Relaxed structures from a DFT study of the reaction O-SiHCl2* + H2O + H2O → O-SiHCl(OH)* + HCl + H2O (co-reactant's ligand exchange; following O-H* + SiHCl3 → O-SiHCl2* + HCl; the grafted Si is bonded to one O of the surface) on α-cristobalite SiO2(101) with 4.9 single silanols per nm²

They can include metastable forms and reference structures, such as a clean host or a free molecule. Learned potentials proposed many of the starting structures, and made any amorphous part.

A slab (Cl2H20O66Si33), relaxed in r2SCAN+rVV10 with the first 40 atoms held:
121
Lattice="12.8567 0 0 -2.0524 12.6918 0 0 0 25" pbc="T T F"
H 7.08 2.814 6
H 3.353 5.987 6
H -0.375 9.16 6
H 8.755 12.333 6
H 1.73 0.184 6.474
H 10.859 3.357 6.474
H 7.132 6.53 6.474
H 3.405 9.703 6.474
O 5.86 1.102 7.332
O 2.133 4.275 7.332
O 11.262 7.448 7.332
O 7.535 10.621 7.332
Si 6.589 2.542 7.355
Si 2.862 5.715 7.355
Si -0.866 8.888 7.355
Si 8.264 12.061 7.355
Si 2.254 0.294 7.843
O 9.266 0.518 7.774
Si 11.383 3.467 7.843
O 5.539 3.691 7.774
Si 7.656 6.64 7.843
O 1.812 6.864 7.774
Si 3.929 9.813 7.843
O 10.942 10.037 7.774
O 0 2.816 7.898
O 9.129 5.989 7.898
O 5.402 9.162 7.898
O 1.675 12.335 7.898
Si 5.232 0.017 8.345
O 2.383 1.84 8.29
Si 1.505 3.19 8.345
O 11.512 5.013 8.29
Si 10.634 6.363 8.345
O 7.785 8.186 8.29
Si 6.907 9.536 8.345
O 4.058 11.358 8.29
O 7.806 2.577 8.414
O 4.078 5.75 8.414
O 0.351 8.923 8.414
O 9.48 12.096 8.414
Si 9.108 1.72 8.848
Si 10.78 11.24 8.846
O 10.406 2.678 8.863
Si 5.376 4.891 8.852
O 6.679 5.846 8.865
Si 1.647 8.065 8.854
O 2.954 9.016 8.866
O -0.773 12.193 8.863
O 5.272 0.641 9.832
O 1.552 3.848 9.815
O 10.633 7 9.829
O 6.923 10.148 9.84
O 8.942 1.134 10.344
O 5.184 4.295 10.342
O 10.576 10.669 10.339
O 1.415 7.509 10.352
O 0.117 2.163 11.201
Si 4.639 0.381 11.289
Si 0.892 3.582 11.256
O 9.2 5.384 11.318
Si 10.007 6.789 11.299
O 5.493 8.518 11.329
Si 6.301 9.918 11.31
O 1.824 11.646 11.277
O 3.602 1.572 11.626
O -0.137 4.772 11.604
O 5.298 11.145 11.645
O 9.018 8.006 11.671
Si -1.731 10.886 11.845
Si 9.462 1.364 11.86
Si 5.678 4.488 11.872
Si 1.951 7.656 11.874
O 3.422 7.014 11.985
O -0.274 10.22 12.006
O 10.929 0.742 12.102
O 7.152 3.862 12.091
O 9.576 2.936 12.21
O -1.571 12.451 12.212
Si 12.478 1.118 12.341
O 5.807 6.048 12.257
O 2.084 9.207 12.324
O 5.809 0.423 12.407
O 2.054 3.583 12.381
Si 8.683 4.269 12.372
O 11.203 6.785 12.385
Si 4.938 7.411 12.38
O 7.478 9.959 12.416
Si 1.254 10.591 12.369
O 8.415 0.609 12.833
Si 3.365 2.712 12.753
O 4.642 3.7 12.836
Si -0.361 5.892 12.755
O 0.933 6.858 12.848
Si 8.831 9.155 12.807
O 10.086 10.168 12.843
Si 5.104 12.296 12.759
O -0.161 1.801 13.806
O 1.393 11.308 13.825
O 8.811 4.846 13.898
O 5.056 7.998 13.879
H 0.742 1.765 14.15
O 3.004 2.003 14.176
H 9.711 5.001 14.218
O -0.734 5.166 14.163
O 4.905 11.618 14.211
H 3.387 1.134 14.341
H -0.395 4.276 14.306
O 8.721 8.537 14.294
H 5.632 7.486 14.479
H 8.03 7.856 14.464
H 1.87 10.836 14.518
H 7.513 5.871 14.893
O 7.037 6.654 15.219
H 6.235 9.838 15.498
Si 5.191 10.859 15.589
H 7.437 6.903 16.076
Cl 3.432 10.002 16.207
H 8.893 8.488 16.3
Cl 5.754 12.216 17.003
O 8.559 7.977 17.053
H 8.298 8.623 17.713

A slab (Cl2H20O66Si33), relaxed in r2SCAN+rVV10 with the first 40 atoms held:
121
Lattice="12.8567 0 0 -2.0524 12.6918 0 0 0 25" pbc="T T F"
H 7.08 2.814 6
H 3.353 5.987 6
H -0.375 9.16 6
H 8.755 12.333 6
H 1.73 0.184 6.474
H 10.859 3.357 6.474
H 7.132 6.53 6.474
H 3.405 9.703 6.474
O 5.86 1.102 7.332
O 2.133 4.275 7.332
O 11.262 7.448 7.332
O 7.535 10.621 7.332
Si 6.589 2.542 7.355
Si 2.862 5.715 7.355
Si -0.866 8.888 7.355
Si 8.264 12.061 7.355
Si 2.254 0.294 7.843
O 9.266 0.518 7.774
Si 11.383 3.467 7.843
O 5.539 3.691 7.774
Si 7.656 6.64 7.843
O 1.812 6.864 7.774
Si 3.929 9.813 7.843
O 10.942 10.037 7.774
O 0 2.816 7.898
O 9.129 5.989 7.898
O 5.402 9.162 7.898
O 1.675 12.335 7.898
Si 5.232 0.017 8.345
O 2.383 1.84 8.29
Si 1.505 3.19 8.345
O 11.512 5.013 8.29
Si 10.634 6.363 8.345
O 7.785 8.186 8.29
Si 6.907 9.536 8.345
O 4.058 11.358 8.29
O 7.806 2.577 8.414
O 4.078 5.75 8.414
O 0.351 8.923 8.414
O 9.48 12.096 8.414
Si 9.109 1.721 8.845
Si 10.779 11.24 8.845
O 10.407 2.68 8.863
Si 5.377 4.891 8.852
O 6.679 5.846 8.865
Si 1.646 8.064 8.854
O 2.952 9.017 8.866
O -0.772 12.191 8.864
O 5.276 0.631 9.838
O 1.553 3.848 9.815
O 10.643 7.001 9.826
O 6.907 10.151 9.841
O 8.952 1.132 10.338
O 5.191 4.289 10.341
O 10.564 10.671 10.337
O 1.414 7.504 10.35
O 0.129 2.157 11.204
Si 4.642 0.384 11.297
Si 0.895 3.581 11.256
O 9.187 5.401 11.309
Si 10.008 6.798 11.293
O 5.479 8.528 11.336
Si 6.297 9.922 11.32
O 1.818 11.654 11.298
O 3.612 1.581 11.626
O -0.141 4.765 11.604
O 9.029 8.025 11.647
O 5.306 11.154 11.68
Si 9.475 1.384 11.848
Si -1.741 10.881 11.842
Si 5.686 4.494 11.87
Si 1.948 7.648 11.873
O 3.419 7.013 11.988
O -0.286 10.201 11.988
O 10.934 0.749 12.105
O 7.159 3.865 12.099
O 9.597 2.958 12.179
O 5.812 6.056 12.238
O -1.569 12.445 12.213
Si 12.485 1.115 12.345
O 2.066 9.2 12.325
O 5.803 0.417 12.426
O 2.059 3.589 12.381
Si 8.692 4.281 12.366
O 11.199 6.781 12.384
Si 4.936 7.413 12.387
O 7.481 9.954 12.414
Si 1.237 10.583 12.36
O 8.41 0.66 12.822
Si 3.372 2.722 12.752
O 4.649 3.71 12.837
Si -0.367 5.887 12.752
O 0.929 6.85 12.848
Si 8.832 9.151 12.805
O 10.083 10.171 12.85
Si 5.118 12.321 12.775
O -0.151 1.795 13.811
O 1.376 11.308 13.817
O 8.839 4.842 13.895
O 5.05 7.981 13.888
H 0.756 1.768 14.147
O 3.013 2.011 14.175
H 9.744 5.003 14.198
O -0.743 5.162 14.161
H 3.405 1.146 14.336
H -0.396 4.276 14.31
O 8.738 8.498 14.275
O 4.981 11.693 14.266
H 8.05 7.815 14.445
H 5.642 7.482 14.482
H 1.444 10.738 14.587
H 7.537 5.859 14.961
O 7.038 6.648 15.225
Cl 7.726 11.625 15.538
Si 5.696 11.664 15.706
H 7.398 6.979 16.076
H 8.604 8.703 16.31
H 7.365 0.139 16.51
Cl 5.092 9.984 16.696
O 8.188 8.272 17.072
H 7.528 8.906 17.371

A slab (Cl2H20O66Si33), relaxed in r2SCAN+rVV10 with the first 40 atoms held:
121
Lattice="12.8567 0 0 -2.0524 12.6918 0 0 0 25" pbc="T T F"
H 7.08 2.814 6
H 3.353 5.987 6
H -0.375 9.16 6
H 8.755 12.333 6
H 1.73 0.184 6.474
H 10.859 3.357 6.474
H 7.132 6.53 6.474
H 3.405 9.703 6.474
O 5.86 1.102 7.332
O 2.133 4.275 7.332
O 11.262 7.448 7.332
O 7.535 10.621 7.332
Si 6.589 2.542 7.355
Si 2.862 5.715 7.355
Si -0.866 8.888 7.355
Si 8.264 12.061 7.355
Si 2.254 0.294 7.843
O 9.266 0.518 7.774
Si 11.383 3.467 7.843
O 5.539 3.691 7.774
Si 7.656 6.64 7.843
O 1.812 6.864 7.774
Si 3.929 9.813 7.843
O 10.942 10.037 7.774
O 0 2.816 7.898
O 9.129 5.989 7.898
O 5.402 9.162 7.898
O 1.675 12.335 7.898
Si 5.232 0.017 8.345
O 2.383 1.84 8.29
Si 1.505 3.19 8.345
O 11.512 5.013 8.29
Si 10.634 6.363 8.345
O 7.785 8.186 8.29
Si 6.907 9.536 8.345
O 4.058 11.358 8.29
O 7.806 2.577 8.414
O 4.078 5.75 8.414
O 0.351 8.923 8.414
O 9.48 12.096 8.414
Si 9.104 1.72 8.845
Si 5.381 4.894 8.842
O 10.41 2.672 8.865
O 6.68 5.852 8.863
Si 1.648 8.063 8.857
O 2.951 9.02 8.864
Si 10.775 11.238 8.85
O -0.773 12.187 8.867
O 5.221 0.63 9.845
O 1.562 3.8 9.839
O 10.689 7.019 9.815
O 6.923 10.176 9.827
O 8.885 1.15 10.338
O 5.227 4.291 10.33
O 10.529 10.672 10.342
O 1.461 7.479 10.353
O 9.303 5.29 11.191
Si 4.637 0.381 11.33
O 0.185 2.074 11.255
Si 0.928 3.509 11.29
Si 10.052 6.723 11.26
O 5.493 8.527 11.273
Si 6.305 9.923 11.294
O 1.825 11.647 11.357
O -0.122 4.686 11.632
O 9.004 7.89 11.628
O 3.623 1.575 11.743
O 5.312 11.135 11.682
Si 9.471 1.334 11.834
Si 5.773 4.539 11.832
O 10.927 0.659 11.941
Si 1.97 7.631 11.886
O -0.3 10.147 11.931
Si 11.084 10.796 11.855
O 7.233 3.898 12.073
O 3.453 7.019 12.062
O 9.629 2.891 12.234
O 5.887 6.105 12.176
Si 8.782 4.261 12.334
O 2.059 9.184 12.322
O -1.629 12.341 12.328
O 5.85 0.446 12.401
Si 12.442 1.038 12.355
O 2.087 3.548 12.425
O 11.223 6.727 12.375
Si 4.983 7.435 12.362
O 7.495 9.913 12.386
Si 1.203 10.551 12.379
O 8.452 0.59 12.842
Si 3.463 2.792 12.796
O 4.728 3.789 12.811
Si -0.34 5.834 12.756
O 0.952 6.802 12.836
Si 8.789 9.023 12.766
O 10.083 9.993 12.839
Si 5.125 12.3 12.777
O 12.542 1.736 13.813
O 8.983 4.955 13.797
O 1.253 11.24 13.838
O 5.112 8.011 13.867
H 9.884 4.92 14.15
O -0.712 5.123 14.175
H 5.997 8.188 14.208
O 8.44 8.32 14.189
O 4.918 11.648 14.246
O 3.343 2.252 14.341
H -0.384 4.225 14.307
H 8.737 7.412 14.314
H 0.234 1.24 14.463
H -0.215 12.459 14.507
H 1.02 10.765 14.675
H 4.127 2.419 14.87
H 2.198 1.078 15.141
O 1.547 0.357 15.224
H 3.003 12.679 15.591
Si 4.227 11.872 15.677
O 0.395 10.524 16.222
H 0.037 11.418 16.346
Cl 3.761 10.054 16.472
H 1.12 10.433 16.849
Cl 7.582 0.127 16.922

A slab (Cl2H20O66Si33), relaxed in r2SCAN+rVV10 with the first 40 atoms held:
121
Lattice="12.8567 0 0 -2.0524 12.6918 0 0 0 25" pbc="T T F"
H 7.08 2.814 6
H 3.353 5.987 6
H -0.375 9.16 6
H 8.755 12.333 6
H 1.73 0.184 6.474
H 10.859 3.357 6.474
H 7.132 6.53 6.474
H 3.405 9.703 6.474
O 5.86 1.102 7.332
O 2.133 4.275 7.332
O 11.262 7.448 7.332
O 7.535 10.621 7.332
Si 6.589 2.542 7.355
Si 2.862 5.715 7.355
Si -0.866 8.888 7.355
Si 8.264 12.061 7.355
Si 2.254 0.294 7.843
O 9.266 0.518 7.774
Si 11.383 3.467 7.843
O 5.539 3.691 7.774
Si 7.656 6.64 7.843
O 1.812 6.864 7.774
Si 3.929 9.813 7.843
O 10.942 10.037 7.774
O 0 2.816 7.898
O 9.129 5.989 7.898
O 5.402 9.162 7.898
O 1.675 12.335 7.898
Si 5.232 0.017 8.345
O 2.383 1.84 8.29
Si 1.505 3.19 8.345
O 11.512 5.013 8.29
Si 10.634 6.363 8.345
O 7.785 8.186 8.29
Si 6.907 9.536 8.345
O 4.058 11.358 8.29
O 7.806 2.577 8.414
O 4.078 5.75 8.414
O 0.351 8.923 8.414
O 9.48 12.096 8.414
Si 9.109 1.718 8.845
Si 10.78 11.239 8.845
O 10.405 2.68 8.864
Si 5.378 4.891 8.853
O 6.678 5.849 8.864
Si 1.646 8.064 8.853
O 2.954 9.015 8.866
O -0.774 12.193 8.864
O 5.261 0.654 9.828
O 1.556 3.853 9.811
O 10.628 7.019 9.824
O 6.91 10.137 9.845
O 8.955 1.107 10.332
O 5.21 4.296 10.347
O 1.415 7.498 10.347
O 10.574 10.657 10.333
O 0.147 2.159 11.208
Si 4.65 0.404 11.298
Si 0.908 3.584 11.257
O 9.22 5.39 11.299
Si 10.022 6.798 11.301
Si 6.339 9.95 11.341
O 1.865 11.655 11.301
O 5.543 8.548 11.455
O -0.13 4.767 11.607
O 3.608 1.584 11.656
O 9.025 7.994 11.719
O 5.332 11.172 11.677
Si 9.503 1.355 11.836
Si -1.696 10.868 11.826
Si 5.713 4.492 11.874
O 3.444 6.994 11.948
Si 1.971 7.642 11.86
O -0.236 10.196 11.949
O 10.964 0.722 12.079
O 9.631 2.934 12.132
O 7.191 3.875 12.102
O -1.531 12.435 12.183
Si 12.514 1.096 12.334
Si 8.737 4.256 12.345
O 5.825 6.053 12.263
O 2.113 9.191 12.306
O 5.846 0.476 12.387
O 2.075 3.607 12.375
O 11.227 6.792 12.376
Si 4.935 7.401 12.421
O 7.546 10.021 12.408
Si 1.279 10.575 12.357
Si -0.343 5.895 12.75
O 8.45 0.647 12.837
Si 3.383 2.741 12.77
O 4.68 3.706 12.84
O 0.962 6.846 12.847
Si 8.865 9.17 12.832
O 10.147 10.15 12.846
Si 5.129 12.346 12.764
O -0.132 1.753 13.809
O 1.4 11.276 13.817
O 8.934 4.783 13.88
O 4.935 7.805 13.98
H 0.769 1.708 14.159
O 2.992 2.096 14.209
H 9.847 4.912 14.176
O -0.735 5.183 14.162
O 4.941 11.675 14.225
O 8.689 8.631 14.338
H -0.316 4.341 14.369
H 5.384 8.566 14.411
H 3.581 1.435 14.591
H 8.192 7.794 14.567
H 1.618 10.735 14.582
H 6.405 6.652 14.742
H 7.717 5.807 14.783
O 7.283 6.597 15.15
H 7.228 9.454 15.183
O 6.322 9.488 15.547
Si 4.563 11.847 15.771
Cl 5.556 0.909 15.998
H 6.357 8.895 16.306
Cl 3.328 10.321 16.36
H 5.71 11.937 16.669

A slab (Cl2H16O64Si33), relaxed in r2SCAN+rVV10 with the first 40 atoms held:
115
Lattice="12.8567 0 0 -2.0524 12.6918 0 0 0 25" pbc="T T F"
H 7.08 2.814 6
H 3.353 5.987 6
H -0.375 9.16 6
H 8.755 12.333 6
H 1.73 0.184 6.474
H 10.859 3.357 6.474
H 7.132 6.53 6.474
H 3.405 9.703 6.474
O 5.86 1.102 7.332
O 2.133 4.275 7.332
O 11.262 7.448 7.332
O 7.535 10.621 7.332
Si 6.589 2.542 7.355
Si 2.862 5.715 7.355
Si -0.866 8.888 7.355
Si 8.264 12.061 7.355
Si 2.254 0.294 7.843
O 9.266 0.518 7.774
Si 11.383 3.467 7.843
O 5.539 3.691 7.774
Si 7.656 6.64 7.843
O 1.812 6.864 7.774
Si 3.929 9.813 7.843
O 10.942 10.037 7.774
O 0 2.816 7.898
O 9.129 5.989 7.898
O 5.402 9.162 7.898
O 1.675 12.335 7.898
Si 5.232 0.017 8.345
O 2.383 1.84 8.29
Si 1.505 3.19 8.345
O 11.512 5.013 8.29
Si 10.634 6.363 8.345
O 7.785 8.186 8.29
Si 6.907 9.536 8.345
O 4.058 11.358 8.29
O 7.806 2.577 8.414
O 4.078 5.75 8.414
O 0.351 8.923 8.414
O 9.48 12.096 8.414
Si 9.107 1.721 8.85
Si 10.778 11.239 8.848
O 10.408 2.676 8.863
Si 5.376 4.891 8.854
O 6.679 5.846 8.865
Si 1.646 8.066 8.852
O 2.954 9.015 8.867
O -0.772 12.191 8.864
O 5.277 0.642 9.829
O 1.553 3.839 9.819
O 10.661 7.003 9.824
O 6.914 10.143 9.845
O 8.935 1.145 10.35
O 10.56 10.673 10.341
O 5.174 4.312 10.351
O 1.415 7.509 10.352
O 0.143 2.125 11.203
O 9.216 5.337 11.24
Si 4.639 0.361 11.278
Si 0.9 3.554 11.26
Si 10.01 6.749 11.275
O 5.52 8.483 11.326
Si 6.319 9.894 11.326
O 1.833 11.621 11.252
O 3.59 1.54 11.62
O -0.139 4.733 11.615
O 9.005 7.956 11.631
O 5.307 11.103 11.696
Si 9.453 1.368 11.869
Si 5.672 4.478 11.883
Si 1.928 7.649 11.879
Si -1.752 10.857 11.852
O 3.4 7.003 12.012
O -0.281 10.208 11.982
O 10.921 0.744 12.096
O 7.154 3.873 12.073
O 9.562 2.932 12.247
Si 12.47 1.101 12.349
O 5.763 6.032 12.313
O 2.062 9.196 12.345
O -1.602 12.417 12.255
O 5.809 0.403 12.394
O 2.065 3.562 12.384
Si 8.687 4.285 12.358
O 11.186 6.736 12.383
Si 4.921 7.409 12.375
O 7.499 9.909 12.424
Si 1.24 10.587 12.351
O 8.412 0.596 12.835
Si 3.368 2.677 12.752
O 4.65 3.659 12.837
Si -0.371 5.857 12.759
O 0.912 6.844 12.845
Si 8.838 9.075 12.799
O 10.089 10.096 12.84
Si 5.101 12.284 12.775
O -0.177 1.808 13.805
O 8.814 4.951 13.836
O 5.071 8.115 13.829
O 1.372 11.341 13.792
H 0.721 1.765 14.161
O 3.017 1.953 14.17
O -0.707 5.136 14.177
H 9.706 5.065 14.187
O 4.879 11.663 14.248
H 3.323 1.044 14.273
H -0.442 4.214 14.274
O 8.762 8.393 14.26
H 8.247 7.587 14.35
H 1.762 10.846 14.522
H 4.687 7.703 14.605
Si 4.946 11.184 15.768
Cl 3.33 9.948 16.126
Cl 6.643 10.157 16.156
H 4.827 12.318 16.689

A slab (ClH17O65Si33), relaxed in r2SCAN+rVV10 with the first 40 atoms held:
116
Lattice="12.8567 0 0 -2.0524 12.6918 0 0 0 25" pbc="T T F"
H 7.08 2.814 6
H 3.353 5.987 6
H -0.375 9.16 6
H 8.755 12.333 6
H 1.73 0.184 6.474
H 10.859 3.357 6.474
H 7.132 6.53 6.474
H 3.405 9.703 6.474
O 5.86 1.102 7.332
O 2.133 4.275 7.332
O 11.262 7.448 7.332
O 7.535 10.621 7.332
Si 6.589 2.542 7.355
Si 2.862 5.715 7.355
Si -0.866 8.888 7.355
Si 8.264 12.061 7.355
Si 2.254 0.294 7.843
O 9.266 0.518 7.774
Si 11.383 3.467 7.843
O 5.539 3.691 7.774
Si 7.656 6.64 7.843
O 1.812 6.864 7.774
Si 3.929 9.813 7.843
O 10.942 10.037 7.774
O 0 2.816 7.898
O 9.129 5.989 7.898
O 5.402 9.162 7.898
O 1.675 12.335 7.898
Si 5.232 0.017 8.345
O 2.383 1.84 8.29
Si 1.505 3.19 8.345
O 11.512 5.013 8.29
Si 10.634 6.363 8.345
O 7.785 8.186 8.29
Si 6.907 9.536 8.345
O 4.058 11.358 8.29
O 7.806 2.577 8.414
O 4.078 5.75 8.414
O 0.351 8.923 8.414
O 9.48 12.096 8.414
Si 10.775 11.238 8.845
Si 9.111 1.722 8.851
O 10.41 2.679 8.862
Si 5.378 4.891 8.855
O 6.679 5.849 8.862
Si 1.649 8.062 8.851
O 2.949 9.023 8.867
O -0.771 12.184 8.869
O 5.21 0.617 9.841
O 1.558 3.85 9.814
O 10.69 7.021 9.813
O 6.895 10.178 9.833
O 1.452 7.466 10.339
O 10.523 10.661 10.331
O 8.964 1.153 10.355
O 5.21 4.303 10.351
O 0.259 2.096 11.232
O 9.258 5.327 11.194
Si 4.667 0.447 11.347
Si 0.943 3.562 11.27
Si 10.037 6.743 11.255
O 5.514 8.534 11.326
Si 6.31 9.94 11.32
O 1.867 11.709 11.517
O -0.143 4.706 11.624
O 9.014 7.934 11.61
O 3.643 1.637 11.703
Si 11.099 10.809 11.831
O 5.316 11.141 11.752
Si 9.526 1.379 11.861
Si 5.738 4.524 11.87
Si 1.974 7.62 11.863
O -0.284 10.143 11.89
O 3.452 7.011 12.039
O 11 0.763 12.065
O 7.21 3.896 12.079
O 9.626 2.944 12.239
O 5.87 6.093 12.218
O 5.926 0.552 12.348
Si 8.748 4.294 12.34
O 2.079 9.181 12.277
O -1.573 12.354 12.262
Si 12.551 1.073 12.361
O 2.106 3.65 12.385
O 11.205 6.743 12.374
Si 4.974 7.428 12.386
O 7.526 9.952 12.385
Si 1.204 10.525 12.375
Si -0.353 5.855 12.747
O 8.521 0.598 12.846
Si 3.417 2.801 12.817
O 0.94 6.827 12.825
Si 8.812 9.053 12.764
O 10.113 10.021 12.843
Si 5.155 12.363 12.797
O 4.708 3.771 12.861
O -0.09 1.743 13.828
O 8.946 5.004 13.796
O 5.041 8.002 13.897
O 1.163 11.038 13.94
H 0.816 1.74 14.169
H 9.834 4.936 14.172
O -0.72 5.175 14.18
O 8.493 8.337 14.186
O 3.037 2.18 14.26
H 8.716 7.403 14.267
H 5.905 8.204 14.27
O 4.864 11.824 14.299
H -0.309 4.33 14.39
H 0.721 10.45 14.559
H 3.674 1.597 14.716
H 2.078 12.17 14.812
O 4.641 0.171 15.286
Si 4.157 12.523 15.587
Cl 7.077 1.631 15.988
H 4.327 11.624 16.733

A slab (ClH17O65Si33), relaxed in r2SCAN+rVV10 with the first 40 atoms held:
116
Lattice="12.8567 0 0 -2.0524 12.6918 0 0 0 25" pbc="T T F"
H 7.08 2.814 6
H 3.353 5.987 6
H -0.375 9.16 6
H 8.755 12.333 6
H 1.73 0.184 6.474
H 10.859 3.357 6.474
H 7.132 6.53 6.474
H 3.405 9.703 6.474
O 5.86 1.102 7.332
O 2.133 4.275 7.332
O 11.262 7.448 7.332
O 7.535 10.621 7.332
Si 6.589 2.542 7.355
Si 2.862 5.715 7.355
Si -0.866 8.888 7.355
Si 8.264 12.061 7.355
Si 2.254 0.294 7.843
O 9.266 0.518 7.774
Si 11.383 3.467 7.843
O 5.539 3.691 7.774
Si 7.656 6.64 7.843
O 1.812 6.864 7.774
Si 3.929 9.813 7.843
O 10.942 10.037 7.774
O 0 2.816 7.898
O 9.129 5.989 7.898
O 5.402 9.162 7.898
O 1.675 12.335 7.898
Si 5.232 0.017 8.345
O 2.383 1.84 8.29
Si 1.505 3.19 8.345
O 11.512 5.013 8.29
Si 10.634 6.363 8.345
O 7.785 8.186 8.29
Si 6.907 9.536 8.345
O 4.058 11.358 8.29
O 7.806 2.577 8.414
O 4.078 5.75 8.414
O 0.351 8.923 8.414
O 9.48 12.096 8.414
Si 9.108 1.721 8.848
Si 10.774 11.239 8.848
O 10.409 2.676 8.863
Si 5.378 4.891 8.852
O 6.679 5.848 8.864
Si 1.65 8.066 8.858
O 2.953 9.021 8.865
O -0.772 12.185 8.867
O 5.268 0.631 9.835
O 1.544 3.812 9.834
O 10.675 7.014 9.817
O 6.906 10.167 9.832
O 8.932 1.147 10.346
O 5.198 4.298 10.344
O 10.507 10.682 10.339
O 1.454 7.516 10.366
O 0.143 2.09 11.234
O 9.229 5.323 11.197
Si 4.624 0.379 11.287
Si 0.896 3.524 11.279
Si 10.011 6.739 11.255
O 5.497 8.515 11.307
Si 6.286 9.927 11.303
O 1.782 11.654 11.28
O 3.596 1.58 11.616
O -0.139 4.71 11.634
O 8.988 7.931 11.61
O 5.29 11.142 11.677
Si 9.443 1.366 11.866
Si 5.702 4.509 11.87
Si 1.941 7.67 11.906
O -0.329 10.169 11.921
Si 11.055 10.819 11.852
O 10.903 0.716 12.091
O 7.178 3.897 12.096
O 3.418 7.063 12.097
O 9.584 2.93 12.239
O 5.804 6.072 12.238
Si 8.72 4.291 12.345
Si 1.171 10.585 12.334
O -1.633 12.368 12.304
O 5.778 0.402 12.416
Si 12.448 1.067 12.37
O 2.049 3.523 12.417
O 11.178 6.733 12.374
Si 4.957 7.441 12.403
O 2.027 9.227 12.358
O 7.48 9.943 12.392
O 8.385 0.627 12.829
Si 3.403 2.711 12.764
O 4.667 3.711 12.828
Si -0.373 5.859 12.755
O 0.906 6.843 12.835
Si 8.77 9.047 12.765
O 10.059 10.026 12.844
Si 5.086 12.296 12.791
O -0.224 1.764 13.833
O 8.927 4.995 13.801
O 1.231 11.238 13.837
O 5.091 8.034 13.899
H 0.868 12.126 13.943
H 0.648 1.7 14.238
O 3.127 1.976 14.193
H 9.822 4.944 14.165
O -0.745 5.162 14.179
H 5.974 8.206 14.244
O 8.434 8.327 14.18
H 8.708 7.409 14.29
O 4.926 11.633 14.25
H -0.38 4.289 14.352
H 3.888 1.8 14.766
H 2.304 10.904 15.264
Si 4.278 11.845 15.72
Cl 5.863 1.186 15.861
O 2.972 10.949 15.97
H 5.26 11.568 16.767

A slab (ClH17O65Si33), relaxed in r2SCAN+rVV10 with the first 40 atoms held:
116
Lattice="12.8567 0 0 -2.0524 12.6918 0 0 0 25" pbc="T T F"
H 7.08 2.814 6
H 3.353 5.987 6
H -0.375 9.16 6
H 8.755 12.333 6
H 1.73 0.184 6.474
H 10.859 3.357 6.474
H 7.132 6.53 6.474
H 3.405 9.703 6.474
O 5.86 1.102 7.332
O 2.133 4.275 7.332
O 11.262 7.448 7.332
O 7.535 10.621 7.332
Si 6.589 2.542 7.355
Si 2.862 5.715 7.355
Si -0.866 8.888 7.355
Si 8.264 12.061 7.355
Si 2.254 0.294 7.843
O 9.266 0.518 7.774
Si 11.383 3.467 7.843
O 5.539 3.691 7.774
Si 7.656 6.64 7.843
O 1.812 6.864 7.774
Si 3.929 9.813 7.843
O 10.942 10.037 7.774
O 0 2.816 7.898
O 9.129 5.989 7.898
O 5.402 9.162 7.898
O 1.675 12.335 7.898
Si 5.232 0.017 8.345
O 2.383 1.84 8.29
Si 1.505 3.19 8.345
O 11.512 5.013 8.29
Si 10.634 6.363 8.345
O 7.785 8.186 8.29
Si 6.907 9.536 8.345
O 4.058 11.358 8.29
O 7.806 2.577 8.414
O 4.078 5.75 8.414
O 0.351 8.923 8.414
O 9.48 12.096 8.414
Si 9.11 1.722 8.846
O 10.408 2.68 8.862
Si 5.378 4.893 8.854
O 6.678 5.85 8.863
Si 1.649 8.065 8.851
O 2.954 9.018 8.866
Si 10.775 11.237 8.851
O -0.774 12.187 8.865
O 5.257 0.62 9.845
O 1.54 3.832 9.824
O 10.671 7.019 9.816
O 6.905 10.166 9.832
O 8.95 1.143 10.342
O 1.444 7.48 10.343
O 10.526 10.663 10.337
O 5.201 4.32 10.355
O 0.149 2.124 11.239
O 9.193 5.363 11.203
Si 4.612 0.389 11.307
Si 0.894 3.561 11.272
Si 9.997 6.766 11.253
O 5.473 8.545 11.323
Si 6.278 9.952 11.3
O 1.755 11.677 11.309
O 3.614 1.615 11.637
O -0.151 4.745 11.615
O 8.985 7.971 11.6
O 5.289 11.176 11.661
Si 9.46 1.396 11.857
Si 5.693 4.526 11.886
Si 1.926 7.665 11.876
Si 11.07 10.828 11.853
O -0.321 10.169 11.958
O 10.916 0.757 12.117
O 7.168 3.918 12.123
O 3.402 7.044 12.089
O 9.587 2.966 12.202
Si 8.714 4.315 12.347
O 5.802 6.096 12.261
O 2.057 9.222 12.282
O -1.632 12.384 12.256
O 5.774 0.41 12.438
Si 12.472 1.087 12.373
O 2.058 3.602 12.394
O 11.157 6.752 12.38
Si 4.93 7.446 12.383
O 7.463 9.967 12.396
Si 1.185 10.585 12.367
Si -0.388 5.881 12.746
O 8.387 0.672 12.815
Si 3.38 2.748 12.772
O 4.652 3.745 12.844
O 0.89 6.869 12.83
Si 8.764 9.082 12.759
O 10.052 10.055 12.846
Si 5.101 12.332 12.779
O -0.157 1.761 13.838
O 8.943 4.992 13.811
O 5.04 8.061 13.899
O 1.273 11.212 13.853
H 0.74 1.697 14.194
O 3.024 2.069 14.205
H 9.847 4.944 14.153
O -0.755 5.181 14.17
H 5.939 8.154 14.243
O 8.394 8.356 14.168
O 5.029 11.671 14.247
H 8.763 7.481 14.331
H -0.342 4.334 14.373
H 3.563 1.336 14.525
H 1.785 10.693 14.495
H 3.748 9.172 14.825
O 3.323 9.91 15.3
Si 4.305 11.177 15.594
Cl 3.09 12.658 16.321
H 5.33 10.879 16.6
